Relaxed structures from a DFT study of these cases:
- the reaction Hf* + CF3COOH(g) → Hf(CF3COO)* + H* (on O) at a top Hf atom (originally bonded to 5 O) on bare amorphous HfO2
- a top Hf atom (originally bonded to 5 O) carrying 1 CF3COO (the surface has 1 H on its O atoms) on bare amorphous HfO2

They can include metastable forms and reference structures, such as a clean host or a free molecule. Learned potentials proposed many of the starting structures, and made any amorphous part.

A slab (C2F3H7Hf28O61), relaxed in r2SCAN+rVV10 with the first 49 atoms held:
101
Lattice="11.0452 0 0 -0.3012 10.8186 0 0 0 30" pbc="T T F"
H 3.936 6.808 6
O 4.147 7.473 6.655
H 0.503 1.544 7.021
H 2.618 3.776 7.005
O 1.034 0.885 7.479
O 1.971 3.436 7.627
H 6.892 8.544 7.691
O 1.544 9.102 7.87
O 9.528 8.735 8.066
Hf 3.057 7.979 8.209
H 4.377 10.627 8.22
O 2.018 6.307 8.3
O 4.565 9.685 8.312
O 6.901 8.257 8.61
Hf -0.088 9.996 8.559
O 10.165 4.413 8.75
Hf 2.333 1.742 8.914
O 4.261 1.958 8.916
Hf 1.026 4.792 8.981
H 6.879 6.044 8.958
O 9.872 0.572 9.287
O 6.962 5.309 9.578
O 7.571 2.533 9.751
Hf 8.725 8.243 9.782
O 1.72 0.124 9.932
Hf 5.617 9.168 10.042
O 1.548 3.061 10.13
Hf 8.717 4.309 10.109
O 3.958 7.954 10.117
Hf 5.618 2.347 10.356
O 9.403 6.454 10.389
O 10.53 9.066 10.431
O 5.564 0.263 10.567
Hf 8.797 1.012 10.78
O 7.66 9.826 10.836
O 0.983 5.385 10.872
O 5.046 4.194 10.951
O 6.887 7.56 10.973
O 9.74 2.813 11.216
Hf 6.206 5.764 11.69
O 1.466 8.172 11.661
Hf 0.733 10.249 11.7
Hf -0.152 6.857 11.828
Hf 0.517 3.438 11.92
O 7.726 4.499 11.956
O 4.279 2.079 12.061
O 6.846 1.814 12.203
Hf 3.387 7.977 12.179
O 5.192 9.052 12.168
O 9.92 0.177 12.3
O 4.156 6.137 12.309
O 0.974 1.48 12.375
O 2.798 10.189 12.546
Hf 5.141 0.296 12.636
O 10.328 5.049 12.616
Hf 7.39 8.725 12.745
Hf 4.022 3.977 12.781
O 9.425 8.072 12.848
O 2.034 4.058 13.157
O 6.762 6.906 13.402
O 5.772 4.45 13.648
O 6.668 10.437 13.595
Hf 7.423 3.137 13.656
O 0.458 9.913 13.724
O 0.51 6.823 13.937
Hf 10.725 1.035 14.022
O -0.065 3.107 14.197
O 3.077 8.135 14.249
O 8.725 1.647 14.421
O 4.437 0.225 14.521
O 3.838 2.874 14.6
Hf 10.416 5.125 14.604
O 8.437 4.69 14.665
Hf 10.269 8.55 14.804
Hf 2.279 10.087 14.757
O 7.953 8.653 14.944
Hf 1.936 3.233 15.02
O 1.545 1.216 15.11
O 3.448 5.324 15.104
Hf 7.613 6.511 15.161
O 6.302 2.615 15.294
Hf 7.674 10.747 15.281
Hf 2.077 6.789 15.391
O 9.707 10.441 15.447
O 9.612 6.763 15.654
O 0.988 4.919 15.831
O 1.04 8.613 15.825
Hf 4.982 4.3 15.913
Hf 5.002 1.232 16.174
O 6.345 5.733 16.325
O 6.652 0.234 16.658
O 3.145 10.576 16.671
O 4.341 2.824 17.118
O 2.837 7.069 17.326
H 2.67 10.395 17.487
O 4.245 5.374 17.8
C 3.694 6.444 18.031
F 4.948 8.195 18.949
C 4.104 7.209 19.31
F 3.048 7.77 19.909
F 4.722 6.426 20.186

A slab (C2F3H7Hf28O61), relaxed in r2SCAN+rVV10 with the first 49 atoms held:
101
Lattice="11.0452 0 0 -0.3012 10.8186 0 0 0 30" pbc="T T F"
H 3.936 6.808 6
O 4.147 7.473 6.655
H 0.503 1.544 7.021
H 2.618 3.776 7.005
O 1.034 0.885 7.479
O 1.971 3.436 7.627
H 6.892 8.544 7.691
O 1.544 9.102 7.87
O 9.528 8.735 8.066
Hf 3.057 7.979 8.209
H 4.377 10.627 8.22
O 2.018 6.307 8.3
O 4.565 9.685 8.312
O 6.901 8.257 8.61
Hf -0.088 9.996 8.559
O 10.165 4.413 8.75
Hf 2.333 1.742 8.914
O 4.261 1.958 8.916
Hf 1.026 4.792 8.981
H 6.879 6.044 8.958
O 9.872 0.572 9.287
O 6.962 5.309 9.578
O 7.571 2.533 9.751
Hf 8.725 8.243 9.782
O 1.72 0.124 9.932
Hf 5.617 9.168 10.042
O 1.548 3.061 10.13
Hf 8.717 4.309 10.109
O 3.958 7.954 10.117
Hf 5.618 2.347 10.356
O 9.403 6.454 10.389
O 10.53 9.066 10.431
O 5.564 0.263 10.567
Hf 8.797 1.012 10.78
O 7.66 9.826 10.836
O 0.983 5.385 10.872
O 5.046 4.194 10.951
O 6.887 7.56 10.973
O 9.74 2.813 11.216
Hf 6.206 5.764 11.69
O 1.466 8.172 11.661
Hf 0.733 10.249 11.7
Hf -0.152 6.857 11.828
Hf 0.517 3.438 11.92
O 7.726 4.499 11.956
O 4.279 2.079 12.061
O 6.846 1.814 12.203
Hf 3.387 7.977 12.179
O 5.192 9.052 12.168
O 9.947 0.185 12.284
O 4.168 6.132 12.324
O 0.996 1.492 12.368
O 2.812 10.201 12.547
Hf 5.132 0.289 12.65
O 10.316 5.061 12.611
Hf 4.008 3.955 12.745
O 9.424 8.086 12.846
Hf 7.391 8.72 12.75
O 2.04 4.109 13.148
O 6.773 6.893 13.417
Hf 7.466 3.124 13.619
O 5.76 4.435 13.637
O 6.68 10.447 13.577
O 0.473 9.926 13.73
Hf 10.752 1.049 14.021
O 0.488 6.846 13.975
O -0.069 3.131 14.156
O 2.998 8.124 14.214
O 8.751 1.663 14.399
O 4.461 0.196 14.554
O 3.819 2.87 14.579
Hf 10.377 5.156 14.603
O 8.384 4.72 14.694
Hf 10.27 8.556 14.809
Hf 2.285 10.073 14.772
O 7.93 8.67 14.945
Hf 1.919 3.287 15.011
O 1.533 1.257 15.108
O 6.312 2.519 15.185
Hf 7.568 6.543 15.214
O 3.392 5.255 15.339
Hf 7.67 10.77 15.267
O 9.694 10.452 15.432
Hf 2.062 6.8 15.504
O 9.57 6.789 15.67
Hf 5.081 4.244 15.761
O 0.916 4.917 15.817
O 1.028 8.654 15.856
Hf 5.015 1.224 16.211
O 6.257 5.75 16.362
O 6.657 0.231 16.672
O 3.085 10.722 16.704
O 3.648 7.759 16.832
O 4.546 2.926 17.135
H 2.593 10.592 17.519
O 1.967 6.68 17.733
C 3.013 7.369 17.839
C 3.505 7.812 19.226
F 4.834 7.768 19.3
F 3.119 9.095 19.422
F 2.991 7.074 20.202

A slab (C2F3H7Hf28O61), relaxed in r2SCAN+rVV10 with the first 49 atoms held:
101
Lattice="11.0452 0 0 -0.3012 10.8186 0 0 0 30" pbc="T T F"
H 3.936 6.808 6
O 4.147 7.473 6.655
H 0.503 1.544 7.021
H 2.618 3.776 7.005
O 1.034 0.885 7.479
O 1.971 3.436 7.627
H 6.892 8.544 7.691
O 1.544 9.102 7.87
O 9.528 8.735 8.066
Hf 3.057 7.979 8.209
H 4.377 10.627 8.22
O 2.018 6.307 8.3
O 4.565 9.685 8.312
O 6.901 8.257 8.61
Hf -0.088 9.996 8.559
O 10.165 4.413 8.75
Hf 2.333 1.742 8.914
O 4.261 1.958 8.916
Hf 1.026 4.792 8.981
H 6.879 6.044 8.958
O 9.872 0.572 9.287
O 6.962 5.309 9.578
O 7.571 2.533 9.751
Hf 8.725 8.243 9.782
O 1.72 0.124 9.932
Hf 5.617 9.168 10.042
O 1.548 3.061 10.13
Hf 8.717 4.309 10.109
O 3.958 7.954 10.117
Hf 5.618 2.347 10.356
O 9.403 6.454 10.389
O 10.53 9.066 10.431
O 5.564 0.263 10.567
Hf 8.797 1.012 10.78
O 7.66 9.826 10.836
O 0.983 5.385 10.872
O 5.046 4.194 10.951
O 6.887 7.56 10.973
O 9.74 2.813 11.216
Hf 6.206 5.764 11.69
O 1.466 8.172 11.661
Hf 0.733 10.249 11.7
Hf -0.152 6.857 11.828
Hf 0.517 3.438 11.92
O 7.726 4.499 11.956
O 4.279 2.079 12.061
O 6.846 1.814 12.203
Hf 3.387 7.977 12.179
O 5.192 9.052 12.168
O 9.947 0.171 12.286
O 4.159 6.131 12.312
O 0.988 1.482 12.37
O 10.28 5.045 12.559
O 2.812 10.193 12.558
Hf 5.136 0.296 12.655
Hf 7.386 8.725 12.743
Hf 3.985 3.962 12.771
O 9.415 8.083 12.848
O 2.023 4.07 13.175
O 6.763 6.898 13.413
Hf 7.476 3.11 13.599
O 5.764 4.419 13.627
O 6.68 10.449 13.573
O 0.487 9.904 13.742
O 0.474 6.858 13.903
Hf 10.757 1.045 14.021
O 10.943 3.124 14.18
O 3.053 8.126 14.258
O 8.761 1.654 14.39
Hf 10.303 5.142 14.526
O 4.46 0.201 14.553
O 3.794 2.866 14.675
O 8.326 4.719 14.714
Hf 10.271 8.55 14.8
Hf 2.309 10.073 14.767
O 7.925 8.677 14.941
O 1.521 1.233 15.126
O 6.314 2.473 15.114
Hf 1.895 3.269 15.127
O 3.477 5.334 15.161
Hf 7.552 6.572 15.21
Hf 7.676 10.777 15.259
Hf 2.013 6.725 15.405
O 9.7 10.439 15.433
O 9.563 6.786 15.636
Hf 5.118 4.26 15.727
O 0.85 5.018 15.659
O 1.063 8.556 15.874
Hf 5.047 1.248 16.225
O 6.212 5.823 16.35
O 6.668 0.217 16.67
O 3.12 10.686 16.71
O 4.818 2.958 17.181
O 2.228 3.756 17.263
O 2.334 6.026 17.488
H 2.567 10.636 17.495
C 2.307 4.835 17.899
C 2.432 4.702 19.436
F 2.285 3.444 19.843
F 3.637 5.137 19.823
F 1.501 5.452 20.041

A slab (C2F3H7Hf28O61), relaxed in r2SCAN+rVV10 with the first 49 atoms held:
101
Lattice="11.0452 0 0 -0.3012 10.8186 0 0 0 30" pbc="T T F"
H 3.936 6.808 6
O 4.147 7.473 6.655
H 0.503 1.544 7.021
H 2.618 3.776 7.005
O 1.034 0.885 7.479
O 1.971 3.436 7.627
H 6.892 8.544 7.691
O 1.544 9.102 7.87
O 9.528 8.735 8.066
Hf 3.057 7.979 8.209
H 4.377 10.627 8.22
O 2.018 6.307 8.3
O 4.565 9.685 8.312
O 6.901 8.257 8.61
Hf -0.088 9.996 8.559
O 10.165 4.413 8.75
Hf 2.333 1.742 8.914
O 4.261 1.958 8.916
Hf 1.026 4.792 8.981
H 6.879 6.044 8.958
O 9.872 0.572 9.287
O 6.962 5.309 9.578
O 7.571 2.533 9.751
Hf 8.725 8.243 9.782
O 1.72 0.124 9.932
Hf 5.617 9.168 10.042
O 1.548 3.061 10.13
Hf 8.717 4.309 10.109
O 3.958 7.954 10.117
Hf 5.618 2.347 10.356
O 9.403 6.454 10.389
O 10.53 9.066 10.431
O 5.564 0.263 10.567
Hf 8.797 1.012 10.78
O 7.66 9.826 10.836
O 0.983 5.385 10.872
O 5.046 4.194 10.951
O 6.887 7.56 10.973
O 9.74 2.813 11.216
Hf 6.206 5.764 11.69
O 1.466 8.172 11.661
Hf 0.733 10.249 11.7
Hf -0.152 6.857 11.828
Hf 0.517 3.438 11.92
O 7.726 4.499 11.956
O 4.279 2.079 12.061
O 6.846 1.814 12.203
Hf 3.387 7.977 12.179
O 5.192 9.052 12.168
O 9.85 0.145 12.325
O 0.899 1.445 12.334
O 4.144 6.11 12.27
O 2.829 10.17 12.496
Hf 5.097 0.277 12.645
O 10.326 5.031 12.611
Hf 4.015 4.064 12.7
Hf 7.383 8.722 12.744
O 9.422 8.039 12.845
O 2.111 3.734 13.15
O 6.73 6.874 13.4
O 6.646 10.423 13.579
Hf 7.408 3.052 13.674
O 5.7 4.351 13.693
O 0.459 9.879 13.733
O 0.527 6.754 13.905
Hf 10.701 1.004 14.018
O 10.924 3.099 14.211
O 3.132 8.082 14.247
O 4.414 0.315 14.525
O 8.704 1.631 14.465
Hf 10.352 5.096 14.601
O 8.359 4.678 14.683
Hf 10.277 8.534 14.792
O 3.411 5.016 14.887
O 7.914 8.621 14.913
Hf 2.295 10.155 14.923
O 1.489 1.182 15.054
Hf 1.89 3.249 15.09
O 6.17 2.455 15.159
Hf 7.55 6.508 15.176
Hf 2.093 6.756 15.311
Hf 7.634 10.705 15.276
O 9.677 10.391 15.444
O 9.565 6.742 15.625
O 0.946 4.918 15.833
O 1.041 8.469 15.819
O 3.586 2.634 15.855
Hf 5.074 4.132 15.88
O 6.197 5.75 16.299
Hf 4.885 1.004 16.386
O 6.6 0.009 16.645
O 3.076 10.581 16.699
O 2.899 6.789 17.255
O 5.491 2.741 17.549
O 3.983 4.878 17.724
C 3.43 5.943 18.024
H 5.073 3.035 18.364
C 3.345 6.313 19.524
F 3.918 7.5 19.735
F 2.061 6.387 19.897
F 3.952 5.406 20.288
